Relaxed point defects in In5SnSb3Te (P1)

Each is one defect in a periodic cell, named by the atoms that it adds and removes. Nearby atoms may have rearranged, and its site needn't be the most stable one. Unless it was free, the lattice is the bulk crystal's, which may come from another functional.

One Te vacancy (In30Sb18Sn6Te5), relaxed in HSE06+D3(BJ):
59
Lattice="-6.4701 7.2691 7.2269 -0.0001 -14.5433 -14.4573 3.2302 -7.2036 14.4575" pbc="T T T"
Sb -1.946 -10.867 -10.563
In -0.154 -12.999 -10.296
In -3.844 -10.464 -8.333
In -0.09 -7.266 -7.191
Sb -1.811 -9.397 -6.616
In -0.154 -11.482 -5.803
Sn -1.659 -13.665 -5.051
Sn -4.922 -6.501 -5.099
In -0.059 -15.871 -4.488
In -3.32 -8.644 -4.376
In -0.187 -5.906 -3.245
Sb 1.62 -15.085 -2.356
Sb -1.733 -7.947 -2.171
In -0.007 -10.06 -1.576
In -3.233 -2.763 -1.496
Te -1.71 -12.251 -0.786
Te -4.94 -4.994 -0.799
In 0.066 -14.447 -0.089
In -3.209 -7.161 0.089
Sb -4.883 -9.353 0.589
Sb -1.562 -2.206 0.654
In 0.451 -4.268 0.816
In -3.379 -11.532 1.493
Sn -1.335 -6.243 1.908
Sn 1.571 -13.748 2.113
Sn -4.796 0.74 2.058
In -0.124 -8.58 2.799
In -3.254 -1.443 2.771
Sb -4.869 -3.589 3.52
Sb -1.659 -10.804 3.588
In -3.106 -5.718 4.023
In -0.102 -13.077 4.198
Sb -1.713 -0.66 4.982
Sb -1.695 -15.222 5.083
Sb 1.444 -7.93 5.05
In 0.013 -2.771 5.598
In -3.273 -9.973 5.705
Te 1.526 -12.207 6.449
Te -1.654 -4.977 6.436
In -0.072 -7.258 7.325
In -3.097 -0.206 7.347
Sb -4.95 -2.19 7.907
Sb -1.81 -9.365 8.005
In -0.16 -11.517 8.723
In -3.308 -4.321 8.724
Sn 1.571 -6.452 9.38
In -3.501 -8.692 10.205
Sb -4.923 3.676 10.647
Sb 1.608 -10.75 10.792
Sb -1.624 -3.507 10.806
In -0.113 -5.778 11.453
In -3.405 1.479 11.459
Sb -1.762 -7.903 12.276
In -3.258 -2.715 12.93
Te 1.499 -4.901 13.709
In 3.173 -7.136 14.451
Sb -1.646 -2.021 15.094
In -0.123 -4.177 16.005
In -3.25 -1.278 17.296
